Relaxed structures from a DFT study of these cases:
- (dimethylamino)trimethylsilane adsorbed on amorphous WO3 with 4.1 OH per nm² (a model of tungsten's native oxide)
- the reaction SiMe3(NMe2) → SiMe3* + NMe2* (SiMe3(NMe2) = (dimethylamino)trimethylsilane) on amorphous WO3 with 4.1 OH per nm² (a model of tungsten's native oxide)
- the reaction O-H* + SiMe3(NMe2) → O-SiMe3* + HNMe2 (SiMe3(NMe2) = (dimethylamino)trimethylsilane) on amorphous WO3 with 4.1 OH per nm² (a model of tungsten's native oxide)
- the reaction SiMe3(NMe2) → SiC5H15N(H)* (in which the surface's O-H bond parts, with what it took from the surface in brackets; SiMe3(NMe2) = (dimethylamino)trimethylsilane) on amorphous WO3 with 4.1 OH per nm² (a model of tungsten's native oxide)

They can include metastable forms and reference structures, such as a clean host or a free molecule. Learned potentials proposed many of the starting structures, and made any amorphous part.

A slab (C5H21NO75SiW24), relaxed in r2SCAN+rVV10 with the first 41 atoms held:
127
Lattice="13 0 0 -6.5 11.2583 0 0 0 32.5" pbc="T T F"
O 9.265 6.312 6
O 4.03 7.802 6.834
O 5.083 1.396 6.901
O 6.802 7.093 6.996
W 8.525 6.497 7.505
O 9.619 2.319 7.848
W 5.19 7.299 7.954
O -4.59 11.031 8.09
O 8.461 4.839 8.161
O -3.351 7.589 8.39
W 5.209 1.922 8.495
O -0.436 8.037 8.541
O 4.078 3.421 8.591
O 6.772 2.964 8.651
O 0 2.267 8.779
O 4.562 5.848 8.786
O 1.914 5.646 9.039
W 8.707 3.062 9.056
O 5.324 8.605 9.173
O 6.236 0.538 9.312
O -2.498 9.727 9.434
O 3.776 1.086 9.534
O 7.17 6.813 9.628
W -1.751 8.041 9.59
W 3.143 4.679 9.686
W -3.952 10.958 9.659
O -5.116 9.355 10.006
O -2.032 6.262 10.066
O 8.383 1.628 10.191
O 9.856 3.882 10.182
O 2.038 3.284 10.321
W 0.402 2.379 10.408
O 1.269 0.734 10.642
W 6.707 8.163 10.662
O -0.513 4.042 10.75
W 7.045 0.512 11.014
O 11.819 1.503 11.228
O 2.555 7.682 11.188
O 1.342 10.29 11.179
O 3.686 5.254 11.291
O -0.996 8.367 11.286
O 5.69 9.835 11.318
W -1.929 4.937 11.449
O 5.276 7.296 11.647
O 5.376 0.179 11.74
O -3.503 10.406 11.771
O 9.24 5.736 12.034
O 7.751 7.887 12.201
W 5.13 11.236 12.228
O -1.005 6.11 12.444
W 3.578 7.031 12.362
O 7.239 1.668 12.513
O 3.261 1.713 12.603
O 3.478 10.954 12.722
O 10.63 3.737 12.774
W 3.879 0.164 12.933
O 0.642 2.835 12.87
W -0.724 8.161 13.18
W 8.738 6.805 13.368
O -2.712 7.675 13.443
O 0.994 8.679 13.365
O 2.381 5.995 13.475
O 3.572 8.435 13.582
O -1.398 9.695 13.647
O 6.135 11.204 13.675
O 7.244 5.875 14.049
O 4.662 5.835 14.113
O 5.302 0.915 14.234
W 6.798 1.884 14.327
O 8.621 2.878 14.328
O 7.941 0.003 14.432
O 6.075 3.467 14.391
W 2.403 9.766 14.444
O -3.751 10.951 14.485
O 10.953 1.756 14.646
W 0.717 3.257 14.551
O 9.672 5.44 14.645
O 2.602 3.501 14.742
W 10.15 3.699 14.692
O -0.909 4.072 14.792
O -0.57 7.185 14.848
O 8.204 8.22 14.848
W 3.096 5.306 15.113
H -1.395 6.75 15.114
O 3.972 10.455 15.336
H 0.484 5.808 15.405
O 0.43 1.78 15.505
O 1.109 5.058 15.541
W 6.102 5.46 15.48
W -4.663 9.837 15.593
W 11.76 0.497 15.659
O 1.814 9.006 15.867
O 6.707 10.486 16.131
O 7.12 1.79 16.226
O 4.453 4.676 16.207
O 2.893 6.749 16.215
H 2.296 7.545 16.218
O 6.118 6.937 16.315
O 10.146 3.47 16.54
H 7.599 1.048 16.608
H 7.324 3.514 16.612
O 7.212 4.491 16.597
H 10.544 2.73 17.042
H 9.01 6.668 16.974
O -3.712 9.669 16.988
O 11.317 1.064 17.215
H -2.833 5.668 17.847
H -2.63 7.432 17.813
C -3.363 6.623 17.867
H 6.811 8.24 18.464
H 5.817 4.617 18.83
H 7.94 3.378 18.985
C 7.47 8.263 19.334
H -4.918 9.165 19.263
H 5.749 6.284 19.414
Si 8.593 6.779 19.415
C 6.175 5.302 19.611
N 7.616 5.358 19.633
C 8.232 4.064 19.794
H 9.32 4.146 19.782
H 6.851 8.349 20.23
H 5.774 4.939 20.569
H 7.94 3.592 20.742
H -2.598 7.828 20.741
C -3.238 6.951 20.869
H -2.583 6.084 20.975
H -3.788 7.068 21.806

A slab (C5H21NO75SiW24), relaxed in r2SCAN+rVV10 with the first 41 atoms held:
127
Lattice="13 0 0 -6.5 11.2583 0 0 0 32.5" pbc="T T F"
O 9.265 6.312 6
O 4.03 7.802 6.834
O 5.082 1.396 6.901
O 6.802 7.093 6.996
W 8.525 6.497 7.505
O 9.619 2.319 7.848
W 5.19 7.299 7.954
O -4.59 11.031 8.09
O 8.461 4.839 8.161
O -3.351 7.589 8.39
W 5.209 1.922 8.495
O -0.436 8.037 8.541
O 4.078 3.421 8.591
O 6.772 2.964 8.651
O 0 2.267 8.779
O 4.562 5.848 8.786
O 1.914 5.646 9.039
W 8.707 3.062 9.056
O 5.324 8.605 9.173
O 6.236 0.538 9.312
O -2.498 9.728 9.434
O 3.776 1.086 9.534
O 7.17 6.813 9.628
W -1.751 8.041 9.59
W 3.144 4.679 9.686
W -3.952 10.958 9.659
O -5.116 9.355 10.006
O -2.032 6.262 10.066
O 8.383 1.628 10.191
O 9.856 3.882 10.182
O 2.038 3.284 10.321
W 0.402 2.379 10.408
O 1.269 0.734 10.642
W 6.707 8.163 10.662
O -0.513 4.042 10.75
W 7.045 0.512 11.014
O 11.819 1.503 11.228
O 2.555 7.682 11.188
O 1.342 10.29 11.179
O 3.686 5.254 11.291
O -0.996 8.367 11.286
O 5.689 9.83 11.326
W -1.934 4.932 11.445
O 5.277 7.285 11.633
O 5.345 0.185 11.723
O -3.518 10.396 11.791
O 9.237 5.731 12.026
O 7.744 7.884 12.196
W 5.121 11.236 12.225
O -1.015 6.112 12.443
W 3.583 7.029 12.358
O 7.27 1.605 12.508
O 3.221 1.692 12.638
O 3.473 10.952 12.729
O 10.642 3.74 12.772
W 3.891 0.159 12.938
O 0.625 2.839 12.865
W -0.722 8.147 13.174
W 8.735 6.801 13.357
O -2.729 7.699 13.429
O 1.004 8.623 13.367
O 2.373 5.996 13.469
O 3.603 8.437 13.562
O -1.362 9.692 13.654
O 6.117 11.227 13.676
O 7.253 5.858 14.04
O 4.65 5.854 14.111
O 5.264 0.919 14.266
O 8.598 2.95 14.264
O 6.022 3.514 14.292
W 6.762 1.924 14.362
W 2.407 9.749 14.427
O 1.392 11.177 14.403
W 0.7 3.262 14.546
O -3.724 10.888 14.54
O 10.916 1.777 14.656
O 2.585 3.495 14.746
W 10.125 3.718 14.684
O 9.694 5.478 14.652
O -0.92 4.079 14.795
O -0.606 7.162 14.847
O 8.146 8.203 14.822
H -1.41 6.645 15.017
W 3.091 5.305 15.102
O 3.956 10.47 15.333
H 0.477 5.815 15.39
O 0.408 1.786 15.51
O 1.1 5.063 15.53
W 6.103 5.425 15.46
W -4.714 9.797 15.595
W 11.731 0.518 15.657
O 1.855 8.958 15.866
O 7.158 1.836 16.105
O 6.67 10.487 16.11
O 4.444 4.645 16.185
O 2.896 6.717 16.244
H 2.351 7.559 16.183
O 6.125 6.888 16.323
H -1.595 10.647 16.301
H 4.234 2.047 16.539
H 7.286 3.435 16.498
O 10.104 3.486 16.532
H -0.109 9.69 16.472
O 7.182 4.426 16.581
H 10.46 2.721 17.025
O -3.838 9.564 17.041
C -0.895 10.214 17.009
H 6.653 0.725 17.119
H 3.051 0.886 17.166
O 11.301 1.063 17.227
C 3.753 1.672 17.444
H -1.417 9.526 17.67
N 6.217 0.054 17.811
H 3.175 2.5 17.865
H 1.542 10.284 18.018
Si 4.96 1.079 18.715
H 6.509 3.011 18.734
C 0.824 10.797 18.656
H 7.814 0.369 19.16
H 0.428 10.097 19.39
C 5.924 2.467 19.479
H -2.845 10.383 19.478
H 5.224 3.183 19.917
C -2.327 11.213 19.964
H 6.594 2.138 20.275
H 3.423 0.52 20.523
H -1.616 10.813 20.689
